Relaxed surfaces of S2Zr9 (P21/c)

Miller indices refer to the conventional cell with roughly a = 6.6 Å, b = 6.7 Å, c = 10.2 Å, beta = 95.4°. A slab's termination, or an adsorbate's site, needn't be the most stable one. Unless it was free, the lattice is the bulk crystal's, which may come from another functional.

A (001) slab (8 S and 36 Zr atoms), relaxed in r2SCAN with the first 22 atoms held:
44
Lattice="6.6092 0 0 0 6.7035 0 0 0 34.2558" pbc="T T F"
S 3.685 0.74 12.623
Zr 5.922 1.872 13.384
Zr 2.629 3.021 13.387
Zr 4.815 5.223 13.584
Zr 1.498 6.373 13.582
S 0.442 4.092 14.346
Zr 3.863 0.761 15.581
Zr 1.091 1.936 16.017
Zr 5.12 3.352 16.046
Zr 2.54 4.767 16.075
Zr 6.376 5.942 16.51
S 3.189 2.611 17.746
Zr 2.133 0.331 18.509
Zr 5.425 1.48 18.507
Zr 1.001 3.683 18.705
Zr 4.318 4.832 18.707
S 6.555 5.963 19.469
Zr 3.367 2.59 20.704
Zr 0.594 1.415 21.139
Zr 4.623 0 21.169
Zr 2.044 5.288 21.198
Zr 5.88 4.113 21.633
S 4.22 2.644 7.679
Zr 6.385 1.464 8.337
Zr 3.181 0.42 8.412
Zr 5.26 4.839 8.456
Zr 2.018 3.588 8.558
S 0.941 5.908 9.227
Zr 4.419 2.674 10.489
Zr 1.602 1.417 10.847
Zr 5.581 6.702 10.83
Zr 3.026 5.267 10.91
Zr 0.267 4.151 11.411
S 2.681 0.785 22.852
Zr 4.938 1.832 23.739
Zr 1.633 3.083 23.67
Zr 0.507 6.356 23.815
Zr 3.79 5.291 23.897
S 6.025 4.082 24.671
Zr 2.724 0.898 25.644
Zr 1.534 4.892 26.231
Zr 0.21 2.038 26.273
Zr 5.277 6.205 26.28
Zr 4.029 3.342 26.353

A (001) slab (16 S and 72 Zr atoms), relaxed in r2SCAN with the first 50 atoms held:
88
Lattice="6.7035 0 0 0 13.2184 0 0 0 35.4913" pbc="T T F"
S 0.74 2.924 12.623
S 0.74 9.533 12.623
Zr 1.872 0.688 13.384
Zr 3.021 3.98 13.387
Zr 1.872 7.297 13.384
Zr 3.021 10.589 13.387
Zr 5.223 1.795 13.584
Zr 6.373 5.112 13.582
Zr 5.223 8.404 13.584
Zr 6.373 11.721 13.582
S 4.092 6.167 14.346
S 4.092 12.776 14.346
Zr 0.761 2.746 15.581
Zr 0.761 9.355 15.581
Zr 3.352 1.489 16.046
Zr 1.936 5.519 16.017
Zr 3.352 8.099 16.046
Zr 1.936 12.128 16.017
Zr 4.767 4.069 16.075
Zr 4.767 10.678 16.075
Zr 5.942 0.233 16.51
Zr 5.942 6.842 16.51
S 2.611 3.421 17.746
S 2.611 10.03 17.746
Zr 1.48 1.184 18.507
Zr 0.331 4.476 18.509
Zr 1.48 7.793 18.507
Zr 0.331 11.085 18.509
Zr 4.832 2.291 18.707
Zr 3.683 5.608 18.705
Zr 4.832 8.9 18.707
Zr 3.683 12.217 18.705
S 5.963 0.054 19.469
S 5.963 6.664 19.469
Zr 2.59 3.242 20.704
Zr 2.59 9.852 20.704
Zr 1.415 6.015 21.139
Zr 1.415 12.624 21.139
Zr 0 1.986 21.169
Zr 5.288 4.566 21.198
Zr 0 8.595 21.169
Zr 5.288 11.175 21.198
Zr 4.113 0.729 21.633
Zr 4.113 7.339 21.633
S 0.74 3.917 22.869
S 0.74 10.526 22.869
Zr 1.872 1.681 23.63
Zr 3.021 4.973 23.632
Zr 1.872 8.29 23.63
Zr 3.021 11.582 23.632
S 2.677 9.053 7.706
Zr 1.403 0.258 8.179
Zr 4.858 1.277 8.347
Zr 0.453 10.169 8.344
Zr 0.476 3.238 8.382
Zr 1.635 6.796 8.432
Zr 3.569 4.419 8.464
Zr 4.871 8.005 8.533
Zr 3.601 11.287 8.601
S 5.965 5.589 9.13
S 5.96 12.311 9.346
Zr 2.811 1.938 10.363
Zr 2.492 9.037 10.492
Zr 6.701 1.233 10.723
Zr 1.477 4.691 10.709
Zr 5.384 10.071 10.845
Zr 5.166 3.725 10.947
Zr 3.849 6.455 10.884
Zr 1.396 11.818 10.911
Zr 0.044 7.361 10.975
Zr 4.312 12.839 11.491
Zr 6.327 6.119 23.841
Zr 6.344 12.713 23.787
Zr 5.225 9.419 23.85
Zr 5.248 2.829 23.955
S 4.052 0.55 24.671
S 4.031 7.208 24.699
Zr 0.78 10.279 25.581
Zr 1.007 3.952 25.653
Zr 6.357 1.338 26.214
Zr 4.71 5.08 26.228
Zr 4.941 11.722 26.235
Zr 1.981 12.816 26.18
Zr 1.964 6.599 26.317
Zr 3.246 9.415 26.32
Zr 3.324 2.263 26.53
Zr 5.897 7.93 26.456
S 2.66 4.491 27.706

A (011) slab (8 S and 36 Zr atoms), relaxed in r2SCAN with the first 18 atoms held:
44
Lattice="6.6092 0 0 0.9929 12.2438 0 0 0 25.3617" pbc="T T F"
Zr 6.304 8.375 10.507
Zr 0.305 2.635 10.725
Zr 4.856 0.189 10.999
Zr 1.257 5.534 11.507
Zr 3.622 3.262 11.688
S 1.931 8.357 11.87
Zr 2.083 0.468 12.22
Zr 4.119 9.747 12.242
Zr 4.029 6.541 12.252
S 1.435 3.046 13.11
Zr 7.411 10.378 13.202
Zr 6.113 1.218 13.421
Zr 6.609 7.34 13.421
Zr 5.808 4.303 13.639
S 5.174 11.634 13.732
Zr 3.533 1.969 14.621
Zr 2.49 4.934 14.6
Zr 2.58 8.14 14.589
S 2.402 11.632 7.74
Zr 6.75 3.391 7.762
Zr 0.892 9.557 7.828
S 5.233 8.366 8.036
Zr 6.985 6.485 8.092
Zr 5.803 0.634 8.151
Zr 2.583 4.499 9.005
Zr 4.549 10.635 8.958
Zr 2.418 1.35 9.057
S 4.679 2.675 9.348
Zr 3 7.748 9.445
Zr 5.437 5.192 10.083
Zr 1.697 10.848 10.284
S 4.695 6.28 14.972
Zr 2.963 11.453 15.122
Zr 5.235 9.078 15.198
Zr 0.596 2.155 15.94
Zr 6.202 11.955 16.184
Zr 7.011 6.392 16.363
Zr 4.904 4.035 16.658
Zr 1.065 9.472 16.758
Zr 3.446 6.801 17.196
Zr 3.063 1.241 17.468
Zr 2.1 4.124 17.534
S 1.95 11.945 17.487
Zr 4.093 10.192 17.598

A (10-1) slab (8 S and 36 Zr atoms), relaxed in r2SCAN with the first 18 atoms held:
44
Lattice="6.7035 0 0 0 11.684 0 0 0 25.5244" pbc="T T F"
Zr 0.761 6.419 10.435
Zr 1.415 1.214 10.692
S 5.963 11.122 10.926
Zr 3.352 7.43 11.313
S 0.74 3.739 11.7
Zr 5.288 1.962 11.935
Zr 5.223 5.125 12.229
Zr 5.942 8.442 12.192
Zr 3.683 10.959 12.219
Zr 2.59 2.166 13.332
Zr 1.872 5.482 13.296
Zr 0.331 11.332 13.305
Zr 1.936 8.645 13.59
S 4.092 6.868 13.824
Zr 0 3.177 14.211
S 2.611 11.17 14.598
Zr 4.767 9.393 14.833
Zr 4.113 4.188 15.09
Zr 0.323 8.428 7.703
Zr 1.972 2.214 7.839
Zr 1.889 5.441 7.93
S 4.061 3.815 8.008
Zr 2.704 10.941 8.04
Zr 6.621 11.377 8.216
S 2.577 7.9 8.798
Zr 4.881 6.241 8.887
Zr 4.383 1.276 9.337
Zr 6.477 3.609 9.254
Zr 4.807 9.303 9.457
Zr 2.993 3.981 10.408
Zr 1.432 9.66 10.442
Zr 4.783 0.948 15.082
Zr 6.345 6.626 15.117
Zr 1.456 1.305 16.067
Zr 1.032 9.331 16.187
Zr 3.126 6.999 16.27
Zr 1.529 4.366 16.637
S 5.928 2.707 16.727
Zr 3.269 10.914 17.308
S 0.71 6.792 17.517
Zr 6.055 11.351 17.484
Zr 5.24 5.167 17.594
Zr 5.324 8.394 17.685
Zr 3.674 2.18 17.821

A (010) slab (8 S and 36 Zr atoms), relaxed in r2SCAN with the first 18 atoms held:
44
Lattice="6.6092 0 0 0.9929 10.2457 0 0 0 28.0154" pbc="T T F"
S 1.931 1.7 11.591
Zr 1.753 4.659 11.57
Zr 3.483 7.587 12.001
Zr 0 0 12.332
Zr 4.119 2.659 12.663
Zr 5.849 5.587 13.093
S 5.671 8.546 13.072
Zr 2.58 0.029 13.747
Zr 0.802 2.661 13.812
Zr 1.298 7.784 14.203
Zr 3.076 5.152 14.268
Zr 5.353 0.464 14.922
S 5.174 3.423 14.943
Zr 4.615 7.782 15.353
Zr 0.496 5.123 15.684
Zr 2.987 2.464 16.014
S 2.428 6.823 16.424
Zr 2.249 9.781 16.445
Zr 1.217 7.792 7.732
Zr 3.354 5.284 7.839
S 5.147 3.419 8.264
Zr 6.513 10.21 8.615
Zr 7.064 5.172 8.717
Zr 4.701 7.738 8.752
Zr 3.013 2.565 9.401
Zr 2.509 9.79 9.732
S 2.418 6.676 9.798
Zr 6.335 2.332 10.308
Zr 4.651 5.074 10.502
Zr 6.827 7.629 10.791
Zr 4.017 0.008 11.058
Zr 4.514 5.131 16.957
Zr 6.33 2.506 17.225
Zr 5.147 10.196 17.513
Zr 6.832 7.455 17.707
S 1.921 1.554 18.218
Zr 2.012 4.667 18.284
Zr 3.509 7.688 18.614
Zr 6.567 0.049 19.298
Zr 4.204 2.615 19.263
Zr 6.017 5.087 19.401
S 5.643 8.542 19.751
Zr 2.858 0.161 20.176
Zr 0.721 2.67 20.283
